Relaxed structures: Mn3Sr on amorphous HfO2

The learned potential PET-MAD made the oxide and the electrode by melting and quenching. DFT then relaxed the atoms toward forces of 0.1 eV/Å.

A periodic stack of oxide and electrode (Hf42Mn40O84Sr13), relaxed in r2SCAN:
179
Lattice="10.5 0 0 0 10.5 0 0 0 25.0366" pbc="T T T"
Hf 5.356 0.265 0.135
O 8.729 2.876 0.234
Hf 4.163 5.741 0.233
O 10.272 9.979 0.229
O 7.27 9.874 0.612
Hf 7.15 6.824 0.812
O 1.228 2.353 0.928
O 0.156 7.76 1.332
O 4.619 9.537 1.454
O 3.493 4.323 1.569
O 0.528 4.754 1.626
O 5.8 5.648 1.579
O 3.268 6.952 1.646
O 1.837 10.204 1.805
O 6.065 1.291 1.952
O 8.993 0.648 2.148
O 8.653 6.304 2.2
Hf 10.497 9.603 2.36
Hf 1.969 3.372 2.491
O 6.716 7.985 2.498
Hf 3.251 8.802 2.646
Hf 7.077 9.982 2.698
Hf 0.135 6.332 2.794
Hf 4.221 5.629 3.212
O 3.071 1.848 3.347
O 8.957 8.717 3.481
Hf 5.014 1.784 3.584
O 1.19 8.005 3.611
O 0.564 2.521 3.675
O 5.072 3.791 3.846
O 2.138 5.048 3.853
Hf 9.169 1.931 4.045
Hf 7.768 6.961 3.954
O 4.215 7.599 3.996
O 5.455 10.279 3.988
O 2.726 9.934 4.335
O 0.016 0.071 4.404
O 8.027 3.547 4.414
O 7.812 0.464 4.48
O 9.551 5.952 4.559
O 6.192 5.917 4.694
Hf 1.787 1.184 5.023
O 7.278 8.396 5.344
O 5.766 1.928 5.545
Hf 9.03 9.507 5.514
Hf 6.188 3.953 5.622
Hf 1.742 8.611 5.597
O 9.822 2.36 5.898
O 2.594 2.804 5.864
Hf 9.448 4.342 5.925
Hf 2.607 4.779 5.884
Hf 4.738 6.953 5.864
Hf 6.154 10.287 5.963
O 2.724 7.012 6.34
O 10.397 8.396 6.389
O 4.842 8.922 6.568
O 1.847 10.365 6.619
O 4.646 4.93 6.661
O 0.711 4.794 6.778
O 7.739 4.547 6.92
O 7.956 10.252 7.05
Sr 3.555 9.755 8.544
Sr 9.941 8.802 8.917
Sr 7.266 0.873 9.198
Sr 0.477 3.884 9.333
Sr 7.234 5.362 9.596
Sr 4.126 3.357 10.816
Mn 1.622 10.186 10.953
Mn 1.665 7.859 11.13
Mn 10.19 0.965 11.183
Mn 5.391 7.261 11.24
Mn 7.672 8.331 11.403
Mn 8.47 2.554 11.482
Mn 9.655 6.72 11.534
Mn 3.924 0.376 11.582
Mn 3.018 6.309 11.611
Mn 3.818 8.612 11.662
Mn 5.973 9.788 11.681
Mn 0.947 5.318 11.989
Mn 10.228 8.733 12.022
Mn 8.97 4.585 12.122
Mn 8.425 10.422 12.09
Mn 2.005 1.485 12.295
Mn 6.56 1.557 12.306
Mn 0.479 3.063 12.37
Mn 6.541 3.823 12.828
Mn 7.503 6.383 12.804
Mn 5.322 5.91 12.893
Mn 2.046 9.315 13.018
Mn 0.236 0.276 13.141
Mn 4.527 1.284 13.321
Mn 1.271 7.04 13.333
Mn 6.05 8.367 13.32
Mn 8.773 2.385 13.645
Mn 3.664 7.225 13.584
Mn 8.354 8.607 13.561
Mn 9.637 6.595 13.859
Mn 6.868 10.442 13.902
Mn 4.312 9.643 14.046
Mn 10.06 4.376 14.073
Mn 7.814 4.693 14.148
Sr 2.91 4.08 14.194
Mn 2.52 0.826 14.374
Mn 0.582 1.943 14.437
Mn 0.105 8.803 14.449
Mn 8.969 0.409 14.511
Mn 2.668 8.772 15.053
Sr 5.979 2.373 15.58
Mn 0.784 10.197 15.739
Sr 5.523 6.92 16.213
Sr 1.109 6.51 16.504
Sr 8.498 8.774 16.723
Sr 9.359 2.876 16.99
Sr 3.558 10.396 17.537
O 5.589 1.773 17.959
O 6.377 9.061 18.153
O 8.68 0.41 18.296
O 0.58 2.015 18.526
O 8.085 6.935 18.535
O 0.653 5.19 18.575
Hf 0.108 0.083 18.817
O 5.223 6.701 18.801
Hf 6.802 0.355 18.878
O 3.615 4.192 18.926
Hf 1.68 3.538 19.143
O 8.671 4.12 19.097
Hf 9.477 5.921 19.601
Hf 4.843 2.544 19.672
Hf 6.697 7.754 19.7
O 1.979 9.948 19.702
O 2.934 1.915 19.774
O 10.174 8.678 19.814
O 4.874 0.213 19.933
O 5.838 4.254 20.22
Hf 4.338 5.657 20.223
O 6.86 1.862 20.306
O 2.563 6.477 20.712
Hf 1.463 8.2 20.738
O 7.271 9.742 20.705
Hf 7.677 3.784 20.784
O 10.006 0.649 20.941
O 1.089 3.651 21.027
Hf 3.25 0.349 21.089
O 8.232 7.31 21.134
O 0.192 6.363 21.338
O 5.387 7.157 21.377
O 3.174 8.931 21.717
Hf 9.103 9.112 21.729
O 3.572 4.343 21.825
O 4.78 1.835 21.901
Hf 6.714 0.788 22.147
Hf 0.139 2.134 22.07
O 0.561 8.89 22.348
O 8.058 2.474 22.385
O 7.254 4.895 22.431
Hf 1.722 5.287 22.363
O 2.104 1.398 22.523
Hf 9.024 5.971 22.679
Hf 4.516 7.99 22.931
O 10.032 4.059 22.955
O 8.327 10.443 23.085
O 5.382 9.885 23.244
Hf 3.721 2.933 23.287
O 3.226 6.489 23.537
O 9.058 7.907 23.511
O 2.027 3.877 23.912
O 10.498 1.592 23.98
Hf 7.22 3.674 24.029
O 0.514 6.114 23.953
O 6.64 1.606 24.207
O 5.156 4.027 24.253
Hf 0.472 8.105 24.359
O 2.197 9.193 24.375
O 5.579 7.195 24.533
O 3.659 1.355 24.749
O 8.121 5.444 24.683
Hf 1.717 0.559 24.883
Hf 0.114 3.749 24.922
Hf 8.669 0.796 24.986

A periodic stack of oxide and electrode (Hf42Mn40O84Sr13), relaxed in r2SCAN:
179
Lattice="10.5 0 0 0 10.5 0 0 0 24.5688" pbc="T T T"
O 0.518 1.284 0.211
O 6.377 9.163 0.204
Hf 7.168 0.512 0.256
Hf 5 3.548 0.316
O 8.968 8.221 0.323
O 4.242 1.453 0.472
O 6.839 2.398 0.872
Hf 2.261 7.682 0.887
O 0.738 5.998 0.972
O 3.526 9.38 1.12
O 8.771 0.235 1.473
O 6.616 7.092 1.802
O 9.391 3.544 1.931
Hf 5.244 8.675 1.9
O 3.665 3.336 1.96
Hf 10.351 1.57 2.066
O 5.95 4.461 2.075
O 3.785 7.109 2.107
O 2.047 0.858 2.226
Hf 9.604 8.776 2.231
O 5.959 0.111 2.265
O 1.133 8.483 2.307
Hf 4.033 1.407 2.548
Hf 4.098 5.186 2.617
Hf 7.351 3.249 2.733
Hf 10.391 5.161 2.672
O 9.174 6.72 2.699
O 10.356 0.001 3.323
O 1.943 5.253 3.373
O 8.043 8.884 3.459
O 8.478 1.757 3.771
O 5.863 2.095 3.837
O 0.479 2.63 3.819
Hf 7.276 6.906 3.771
Hf 1.717 9.819 3.928
Hf 7.231 0.165 3.997
O 7.928 4.795 4.038
O 5.687 8.437 3.961
O 3.766 10.457 4.04
O 5.435 5.776 4.271
O 3.283 2.502 4.399
O 0.169 8.224 4.538
O 0 5.179 4.912
O 2.797 8.249 4.901
Hf 1.795 3.678 4.957
Hf 1.427 6.774 5.181
Hf 10.022 1.529 5.358
O 1.001 0.112 5.645
O 6.089 0.113 5.623
Hf 4.623 1.688 5.644
O 8.277 7.091 5.629
Hf 4.536 9.035 5.578
O 8.744 10.392 5.691
Hf 8.561 4.839 5.984
O 2.788 5.279 5.989
Hf 4.931 5.4 6.114
Hf 9.572 8.559 6.31
O 8.844 2.914 6.404
O 1.036 2.733 6.487
O 4.999 7.366 6.62
O 3.848 0.166 6.696
O 4.709 3.329 6.735
O 6.783 5.083 6.91
O 0.716 7.254 6.91
Sr 7.345 0.443 7.821
Sr 1.817 0.26 8.098
Sr 2.064 4.64 8.377
Sr 6.823 7.162 8.457
Mn 0.535 7.585 8.77
Sr 9.374 3.327 9.183
Mn 9.42 8.94 9.251
Sr 5.673 3.783 9.398
Mn 2.448 7.871 9.982
Mn 9.402 0.234 10.468
Mn 10.018 6.589 10.505
Mn 6.746 9.559 10.698
Mn 7.382 1.313 10.802
Mn 3.241 2.007 10.793
Mn 1.723 6.075 10.947
Mn 4.594 8.711 10.947
Mn 0.742 9.101 10.92
Mn 2.824 10.199 11.033
Mn 7.964 5.759 11.171
Mn 4.124 6.405 11.238
Mn 8.608 8.251 11.201
Mn 0.812 1.112 11.317
Mn 5.262 0.776 11.422
Mn 1.108 3.462 11.407
Mn 3.205 4.219 11.496
Mn 6.331 7.171 11.537
Mn 7.509 3.838 12.032
Mn 9.953 4.713 11.97
Mn 9.268 2.277 12.164
Mn 2.521 7.834 12.285
Mn 5.171 2.812 12.352
Mn 5.723 5.032 12.498
Mn 8.434 10.24 12.504
Mn 0.376 7.133 12.59
Mn 2.93 1.706 12.761
Mn 6.412 9.474 12.791
Mn 7.155 1.635 12.861
Mn 10.38 9.21 12.972
Mn 4.158 9.744 13.01
Mn 1.923 10.243 12.993
Mn 1.593 5.358 13.191
Mn 4.929 7.66 13.325
Mn 10.351 1.044 13.422
Mn 1.174 2.858 13.412
Mn 3.586 3.747 13.631
Mn 3.754 5.902 13.618
Sr 8.258 6.672 13.961
Sr 8.593 3.202 15.214
Sr 2.056 8.264 15.292
Sr 4.737 1.301 15.428
Sr 8.007 9.979 15.672
O 7.056 1.636 16.235
Sr 1.987 4.513 16.697
Sr 5.52 6.536 16.854
O 4.087 0.766 17.811
O 6.829 10.005 17.934
O 1.559 2.684 18.096
Hf 7.255 1.566 18.21
O 4.261 8.064 18.375
O 6.436 3.469 18.534
O 4.407 5.311 18.667
O 1.712 6.094 18.693
O 7.107 6.588 18.764
O 0.743 0.412 18.944
Hf 7.972 4.773 18.886
Hf 10.32 2.432 19.037
Hf 5.092 9.833 19.038
Hf 2.719 1.261 19.132
O 9.994 4.483 19.097
O 9.564 7.807 19.322
Hf 3.368 6.759 19.612
O 8.692 1.358 19.833
O 6.061 1.085 19.916
Hf 0.204 6.199 20.044
Hf 5.15 4.033 20.118
Hf -0.001 9.485 20.061
O 3.398 10.216 20.15
O 3.526 2.704 20.317
O 1.491 8.05 20.346
Hf 7.692 7.658 20.389
O 6.001 8.828 20.652
O 0.693 2.447 20.931
O 8.66 5.881 20.851
O 8.692 9.426 21.033
O 3.489 5.098 21.055
O 5.927 5.68 21.33
Hf 7.321 1.408 21.451
O 1.027 5.239 21.575
O 3.842 7.611 21.57
O 6.162 3.053 21.779
Hf 2.296 3.495 21.852
O 0.498 10.084 21.95
Hf 7.57 4.562 22.141
O 8.698 2.856 22.231
Hf 2.082 8.491 22.314
O 0.046 7.485 22.44
O 7.543 7.944 22.639
Hf 5.371 9.033 22.609
Hf 10.475 1.842 22.848
Hf 4.378 5.848 22.804
O 6.282 0.358 22.857
O 2.152 1.681 22.896
Hf 9.363 9.027 23.007
O 3.54 9.765 23.037
O 8.778 0.516 23.346
O 0.594 3.698 23.436
O 3.694 3.973 23.356
Hf 0.282 5.664 23.529
O 2.385 6.761 23.56
O 8.745 5.616 23.678
O 6.216 5.02 23.827
O 5.229 7.373 23.817
O 1.34 9.129 24.226
Hf 7.221 6.93 24.423
Hf 2.511 0.458 24.479

A periodic stack of oxide and electrode (Hf42Mn40O84Sr13), relaxed in r2SCAN:
179
Lattice="10.5 0 0 0 10.5 0 0 0 24.7279" pbc="T T T"
O 0.98 0.858 0.069
O 6.259 1.182 0.053
Hf 1.005 4.422 0.378
O 7.643 3.255 0.772
Hf 5.761 9.908 0.816
O 9.236 6.52 1.142
O 6.766 5.687 1.165
O 1.483 6.347 1.17
O 4.446 2.956 1.272
O 10.11 3.295 1.28
O 6.793 8.239 1.38
O 3.903 0.111 1.515
Hf 10.153 1.14 1.541
O 1.777 9.15 1.519
O 4.06 6.634 1.619
Hf 6.293 2.174 1.877
O 9.598 9.649 1.891
Hf 0.139 7.853 2.01
O 2.234 4.093 2.071
Hf 8.432 4.71 2.096
O 6.931 0.236 2.325
O 1.443 1.234 2.63
Hf 5.882 6.933 2.559
Hf 3.168 2.474 3.013
Hf 2.821 5.763 3.124
O 7.55 3.155 3.241
Hf 2.793 9.643 3.166
O 1.794 7.543 3.399
O 4.583 8.781 3.407
O 5.115 1.884 3.49
O 9.896 5.005 3.491
O 9.436 1.107 3.627
O 7.162 5.705 3.635
Hf 8.276 9.742 3.659
O 9.542 7.853 3.75
O 6.923 8.245 4.097
O 3.926 4.043 4.221
O 4.637 6.337 4.179
O 3.155 0.767 4.445
O 1.063 9.657 4.357
O 1.641 2.983 4.634
Hf 0.741 1.136 4.767
Hf 8.072 2.464 5.027
O 1.845 5.617 4.992
O 7.233 0.629 5.073
Hf 8.311 6.811 5.086
Hf 10.485 4.531 5.346
Hf 5.798 4.911 5.29
Hf 5.026 8.152 5.314
Hf 5.095 1.183 5.376
Hf 1.102 7.857 5.377
O 8.309 4.612 5.662
O 9.931 2.484 5.795
O 6.226 2.938 5.828
O 3.056 8.206 5.802
Hf 2.864 3.898 6.123
O 10.128 6.492 6.09
O 6.414 6.717 6.099
O 5.217 9.877 6.305
O 3.813 2.147 6.641
O 4.487 4.887 6.806
O 1.157 4.234 7.136
Sr 7.819 9.786 7.666
Sr 3.023 10.15 7.713
Sr 0.174 2.19 8.293
Sr 5.457 3.041 8.431
Sr 0.179 6.204 8.604
Mn 0.851 9.115 9.865
Sr 4.306 6.729 9.995
Mn 7.793 1.458 10.293
Mn 5.331 0.372 10.362
Mn 9.527 0.315 10.636
Mn 3.353 1.364 10.578
Mn 1.266 0.489 10.66
Mn 7.446 9.658 10.82
Mn 9.425 8.539 10.886
Mn 3.11 9.495 11.09
Mn 10.308 2.693 11.313
Mn 5.93 2.269 11.372
Sr 8.002 4.949 11.485
Mn 5.244 9.005 11.692
Mn 4.052 3.255 11.834
Mn 1.91 2.649 12.098
Mn 0.874 9.021 12.138
Mn 8.35 1.911 12.369
Mn 4.394 0.739 12.489
Mn 7.265 8.098 12.506
Mn 6.675 0.217 12.611
Mn 0.12 1.027 12.748
Sr 1.403 5.672 12.682
Mn 2.281 0.516 12.917
Mn 8.932 10.086 12.869
Mn 9.43 7.88 13.064
Mn 2.923 8.712 13.059
Mn 6.114 2.444 13.533
Mn 10.027 3.124 13.452
Mn 3.763 2.498 13.791
Sr 5.294 5.775 13.753
Mn 4.944 9.079 13.86
Mn 7.129 8.882 14.414
Mn 0.817 9.658 14.365
Mn 7.579 0.684 14.587
Mn 1.437 2.209 14.597
Mn 8.12 2.887 14.591
Mn 5.291 0.463 14.711
Mn 9.868 0.986 14.885
Mn 9.32 9.092 14.891
Mn 2.951 0.389 14.956
Sr 9.039 5.928 15.848
Mn 10.121 2.812 15.995
Sr 2.56 7.784 16.045
Mn 0.979 0.39 16.263
Sr 5.428 2.842 16.538
Mn 1.459 2.761 16.922
Sr 8.341 0.066 17.47
O 4.435 4.587 17.991
O 1.025 6.739 17.975
O 3.827 8.004 18.095
O 0.62 10.134 18.161
O 9.283 5.091 18.442
O 6.53 6.476 18.46
O 6.914 2.981 18.552
Hf 0.783 4.861 18.696
O 8.908 8.494 18.833
O 2.058 3.185 18.934
Hf 4.467 6.35 18.988
Hf 0.416 8.321 18.999
O 6.185 9.783 18.997
Hf 0.784 1.429 19.095
Hf 7.505 4.789 19.178
Hf 4.12 9.545 19.39
O 2.958 0.692 19.519
O 9.147 1.352 19.542
Hf 3.983 3.519 19.642
Hf 7.161 8.108 19.604
O 2.862 5.437 20.001
O 2.122 8.769 20.143
Hf 7.286 1.828 20.217
O 5.121 1.984 20.403
O 5.423 4.946 20.386
O 5.09 7.716 20.448
O 7.844 6.206 20.8
O 0.406 4.921 20.854
O 7.653 3.624 21
O 10.44 7.598 20.955
O 1.296 1.863 21.183
O 4.455 10.004 21.41
Hf 3.332 1.252 21.507
O 7.217 8.884 21.46
O 3.431 3.45 21.769
Hf 2.151 5.081 21.967
Hf 9.582 6.065 22.048
Hf 1.348 8.641 22.011
O 7.49 1.018 22.118
Hf 6.472 5.073 22.111
O 10.247 10.145 22.129
O 2.794 7.013 22.37
Hf 5.383 8.52 22.37
O 2.171 10.395 22.571
Hf 0.376 1.551 22.919
Hf 8.441 9.81 22.851
O 9.531 2.954 22.994
O 5.861 6.677 23.184
O 5.885 3.522 23.256
O 8.117 5.331 23.338
O 9.035 7.802 23.283
O 0.587 5.574 23.367
O 3.791 1.289 23.624
Hf 7.741 2.408 23.664
O 1.752 3.088 23.807
O 6.749 9.119 23.875
Hf 4.021 3.186 24.038
O 3.157 5.086 24.047
O 1.538 8.42 24.026
O 8.954 0.784 24.348
O 4.223 8.767 24.252
Hf 7.596 7.025 24.548
Hf 2.95 7.032 24.569
Hf 2.598 10.196 24.61

A periodic stack of oxide and electrode (Hf42Mn40O84Sr13), relaxed in r2SCAN:
179
Lattice="10.5 0 0 0 10.5 0 0 0 25.8412" pbc="T T T"
Hf 6.007 4.271 0.03
O 5.029 0.177 0.149
O 9.264 8.366 0.111
Hf 3.546 1.75 0.237
Hf 3.627 7.172 0.405
O 1.579 1.229 0.602
Hf 7.603 7.151 0.671
O 9.301 2.842 1.046
O 9.466 6.04 1.076
O 7.5 10.212 1.127
O 1.872 6.302 1.218
O 4.436 5.462 1.295
O 3.26 8.935 1.265
O 5.627 7.74 1.358
O 5.912 2.708 1.487
O 3.31 3.219 1.645
O 7.053 5.279 1.611
O 0.819 9.398 1.729
Hf 7.678 1.706 1.895
Hf 5.305 9.753 1.94
Hf 9.365 9.387 2.103
O 3.731 0.783 2.231
Hf 9.232 4.497 2.346
Hf 2.64 4.892 2.513
O 8.011 7.928 2.538
O 0.656 4.239 2.96
Hf 2.372 9.869 3.033
O 9.051 0.582 3.088
O 6.194 0.787 3.203
Hf 5.705 5.758 3.158
Hf 4.561 2.393 3.316
O 8.143 3.041 3.265
O 3.764 6.158 3.68
O 4.346 9.23 3.68
O 8.299 5.493 3.913
O 1.347 0.921 4.061
O 2.921 3.56 4.103
O 5.785 3.979 4.085
O 9.866 8.721 4.075
O 2.07 8.29 4.265
Hf 8.149 7.423 4.501
Hf 1.096 2.829 4.598
O 6.114 7.089 4.595
O 4.328 1.36 5.002
Hf 9.168 0.059 5.126
Hf 7.7 3.595 5.207
O 7.565 9.345 5.165
Hf 3.943 7.729 5.32
Hf 5.921 0.229 5.389
O 7.686 1.529 5.412
O 9.806 3.643 5.423
Hf 0.738 8.022 5.782
O 1.111 5.91 6.063
O 9.311 7.18 6.162
O 4.99 9.184 6.256
O 0.228 9.957 6.273
O 1.868 2.849 6.433
O 7.716 5.078 6.545
O 4.141 6.13 6.646
O 2.468 8.331 6.75
Hf 9.771 5.24 6.937
Sr 2.87 0.428 6.972
Hf 2.61 4.736 6.997
Mn 7.834 1.455 7.357
Sr 7.012 8.234 7.482
Mn 9.985 0.212 7.87
Mn 7.082 4.315 8.216
Mn 6.047 1.026 8.324
Mn 1.115 2.627 8.258
Mn 5.004 5.44 8.322
Mn 9.527 2.434 8.739
Mn 4.563 3.098 9.11
Sr 2.147 7.707 9.128
Mn 0.436 4.873 9.28
Mn 9.809 9.15 9.347
Mn 8.188 0.249 9.51
Mn 7.034 2.451 9.537
Mn 2.611 4.444 9.456
Mn 8.675 4.293 9.69
Mn 9.439 6.805 9.732
Mn 0.383 0.852 9.85
Mn 2.378 2.108 9.93
Mn 7.134 6.272 9.871
Mn 5.828 10.033 10.072
Mn 4.292 5.727 10.162
Mn 5.446 7.7 10.261
Mn 7.766 8.574 10.444
Mn 4.907 1.631 10.538
Mn 5.939 4.219 10.492
Mn 0.516 3.133 10.598
Mn 8.855 2.06 11.095
Mn 9.697 9.969 11.384
Mn 9.98 7.722 11.541
Mn 7.143 0.353 11.554
Mn 10.181 5.325 11.593
Mn 8.089 4.616 11.7
Mn 6.555 2.606 11.867
Mn 5.952 6.095 11.896
Sr 3.079 9.929 11.856
Mn 8.03 6.909 12.045
Mn 6.241 8.387 12.158
Mn 0.343 1.37 12.319
Sr 3.029 3.873 12.561
Mn 10.091 3.367 12.732
Mn 8.122 9.298 12.881
Mn 8.984 0.898 13.291
Mn 8.151 2.748 13.478
Sr 0.367 8.899 14.311
Sr 5.989 0.686 14.514
Sr 8.693 5.678 14.658
Sr 5.051 7.196 14.785
Sr 10.079 1.935 16.064
Sr 3.088 9.368 17.819
Sr 6.076 3.985 17.858
Sr 7.84 8.868 17.918
O 9.019 0.864 18.222
O 0.478 8.685 18.806
Hf 0.141 0.074 19.287
O 8.037 3.799 19.317
O 6.056 1.978 19.471
O 1.738 5.468 19.596
O 3.806 7.728 19.716
Hf 8.063 1.871 19.761
O 3.469 3.666 19.829
O 3.804 0.162 19.853
O 5.839 5.433 19.939
Hf 0.263 6.879 19.869
O 8.677 7.273 20.022
O 6.451 9.108 19.979
Hf 3.853 5.755 20.119
O 10.2 2.174 20.508
Hf 1.34 3.548 20.471
O 8.907 10.222 20.465
Hf 4.396 2.03 20.637
Hf 7.809 5.336 20.654
Hf 4.622 9.166 20.845
O 9.952 5.108 20.891
O 0.883 10.454 21.182
O 0.99 7.542 21.447
Hf 7.789 8.658 21.38
O 2.467 2.114 21.576
O 7.82 1.598 21.782
O 3.573 5.959 22.079
O 7.351 6.764 22.136
Hf 9.766 0.783 22.204
O 5.037 3.199 22.213
O 4.548 0.513 22.301
O 3.087 8.888 22.345
O 7.938 4.215 22.364
O 1.424 4.27 22.356
Hf 2.385 0.313 22.508
O 5.907 8.75 22.489
Hf 9.967 4.56 22.986
Hf 2.116 7.171 23.035
O 8.788 9.613 22.995
Hf 6.72 2.582 23.203
O 9.849 2.466 23.46
Hf 3.364 4.098 23.6
O 0.02 6.442 23.566
O 0.718 0.306 23.702
Hf 6.043 6.869 23.679
O 6.738 0.637 24.071
Hf 5.011 9.914 24.088
O 5.009 5.228 24.248
O 3.057 0.096 24.523
O 4.352 7.89 24.477
O 2.483 5.724 24.561
O 2.192 2.841 24.686
O 4.704 2.877 24.811
O 7.366 3.226 24.927
O 1.619 8.056 24.922
O 6.813 8.44 24.889
Hf 8.167 9.935 24.919
O 0.009 4.405 25.042
O 7.227 5.919 24.987
Hf 0.18 2.395 25.354
Hf 0.444 6.321 25.562
Hf 1.219 9.948 25.575
O 9.773 0.412 25.732

A periodic stack of oxide and electrode (Hf42Mn40O84Sr13), relaxed in r2SCAN:
179
Lattice="10.5 0 0 0 10.5 0 0 0 25.4241" pbc="T T T"
Hf 0.837 1.282 0.013
Hf 5.573 3.82 0.082
Hf 1.927 4.316 0.408
O 9.447 2.071 0.628
Hf 10.178 8.501 0.586
O 7.397 5.097 0.76
Hf 7.562 1.017 0.884
O 10.312 4.688 0.94
O 1.003 10.079 1.025
O 5.509 1.842 1.062
O 8.837 9.824 1.354
O 1.379 2.553 1.638
O 3.797 9.621 1.701
O 6.457 7.299 1.848
O 1.193 7.685 1.773
O 5.264 4.434 2.003
O 2.121 5.361 1.987
O 6.499 10.077 2.011
O 9.295 7.361 2.111
Hf 9.735 3.105 2.415
O 7.643 2.47 2.573
Hf 0.286 5.982 2.691
Hf 6.931 5.466 2.764
Hf 2.023 9.264 2.763
Hf 7.787 8.589 2.869
O 3.792 1.347 3.079
Hf 5.29 2.7 3.055
O 8.875 4.799 3.077
Hf 5.022 10.207 3.382
O 1.419 0.54 3.584
O 0.719 3.97 3.663
Hf 2.132 2.438 3.777
O 9.616 1.777 3.97
O 7.622 6.8 4.098
O 3.805 3.53 4.215
O 3.53 9.141 4.223
O 6.061 1.288 4.345
O 0.675 8.747 4.264
O 8.61 9.735 4.339
O 6.512 4.046 4.452
O 6.202 8.902 4.477
O 4.908 6.346 4.584
Hf 10.379 0.035 4.799
Hf 7.837 2.353 4.783
O 0.068 6.157 4.803
Hf 8.427 5.734 5.622
O 1.43 2.408 5.721
O 9.083 3.75 5.736
Hf 4.637 4.719 5.705
Hf 4.515 7.896 5.691
Hf 0.782 4.474 5.849
O 8.793 7.787 6.083
O 2.693 4.895 6.212
Hf 0.474 7.766 6.226
O 2.542 7.842 6.212
Hf 7.463 9.396 6.155
O 8.007 0.956 6.269
O 5.382 9.622 6.732
O 0.2 10.003 6.693
O 5.082 3.328 7.099
Sr 2.677 10.069 7.426
Mn 2.447 6.539 7.718
Sr 9.659 2.132 7.867
Mn 9.007 7.009 7.883
Sr 6.133 1.323 8.028
Mn 0.164 5.661 8.198
Sr 2.796 3.337 8.259
Mn 5.017 6.534 8.331
Mn 7.97 5.081 8.381
Mn 5.652 8.638 8.376
Mn 5.821 4.429 8.453
Mn 9.945 9.366 8.486
Mn 7.792 8.743 9.04
Mn 0.711 7.904 9.171
Mn 3.094 7.742 9.336
Mn 7.001 6.572 9.49
Mn 9.906 4.458 9.93
Mn 3.911 5.606 10.042
Mn 4.516 9.548 10.039
Mn 1.493 5.796 10.098
Mn 9.337 6.645 10.081
Mn 7.619 3.696 10.17
Mn 8.755 0.438 10.406
Mn 5.271 3.592 10.367
Mn 4.616 1.215 10.62
Mn 6.689 9.759 10.629
Mn 9.369 9.012 10.75
Mn 5.15 7.562 10.894
Mn 9.121 2.381 11.143
Sr 1.547 0.264 11.157
Mn 6.709 1.577 11.171
Mn 0.688 3.364 11.328
Mn 2.919 3.543 11.306
Mn 2.654 7.525 11.507
Mn 7.452 7.781 11.488
Mn 8.165 5.201 11.649
Mn 6.041 5.601 11.555
Mn 0.497 7.624 11.625
Mn 0.204 5.285 12.14
Mn 4.39 2.339 12.321
Mn 6.561 3.322 12.319
Mn 2.295 5.436 12.289
Mn 9.207 6.98 12.615
Mn 4.501 4.665 12.688
Mn 4.265 6.905 12.768
Sr 4.853 9.891 13.261
Sr 8.806 10.194 13.424
Sr 9.198 3.47 14.102
Sr 2.442 3.12 14.485
Sr 6.719 6.311 14.557
Sr 1.329 7.233 14.649
Sr 10.463 1.624 18.098
Sr 3.956 6.038 18.186
O 0.162 6.402 18.24
O 7.06 5.638 18.372
O 0.898 9.845 18.644
O 9.126 3.674 19.008
O 6.533 1.894 19.066
O 2.237 1.903 19.289
O 2.098 4.647 19.286
Hf 7.043 3.769 19.382
O 4.913 4.173 19.424
Hf 7.233 7.297 19.434
Hf 0.586 7.95 19.398
Hf 0.13 4.904 19.538
O 2.555 7.594 19.502
O 9.075 8.277 19.541
O 5.289 7.473 19.573
O 7.075 9.592 19.613
O 3.963 10.047 19.595
Hf 2.103 0.071 20.124
Hf 5.672 0.447 20.191
Hf 3.323 3.317 20.201
O 9.917 1.184 20.613
Hf 8.823 9.958 20.675
Hf 3.873 8.16 20.9
O 0.215 6.419 20.996
O 7.652 6.322 21.112
O 0.466 9.331 21.145
O 4.543 1.915 21.292
O 7.016 3.699 21.378
O 0.481 3.855 21.377
O 7.226 0.629 21.71
O 5.262 9.41 21.793
O 2.043 1.191 22.062
O 2.932 3.975 22.139
Hf 0.14 2.078 22.24
O 4.634 6.563 22.192
O 8.514 8.965 22.333
Hf 6.299 5.415 22.397
O 2.364 7.387 22.358
Hf 1.394 5.434 22.463
Hf 1.476 9.434 22.921
Hf 6.954 2.174 23.01
Hf 9.004 7.077 23.047
O 8.924 2.705 23.108
Hf 3.636 2.27 23.197
O 6.868 7.397 23.247
Hf 6.653 9.469 23.171
O 5.461 3.588 23.337
O 10.218 5.45 23.55
O 0.19 0.467 23.699
O 5.163 0.937 23.743
O 7.798 5.285 23.731
Hf 3.715 7.099 23.942
O 0.196 8.167 23.935
O 0.778 3.144 24.297
O 3.005 8.981 24.323
O 7.5 0.359 24.419
O 2.305 5.762 24.374
O 2.743 1.043 24.704
Hf 9.148 4.015 24.694
O 5.142 5.812 24.749
O 5.475 8.683 24.8
O 7.303 2.857 24.983
O 8.612 7.573 24.995
O 3.602 3.423 25.098
Hf 6.774 6.888 25.337
Hf 4.239 10.294 25.306
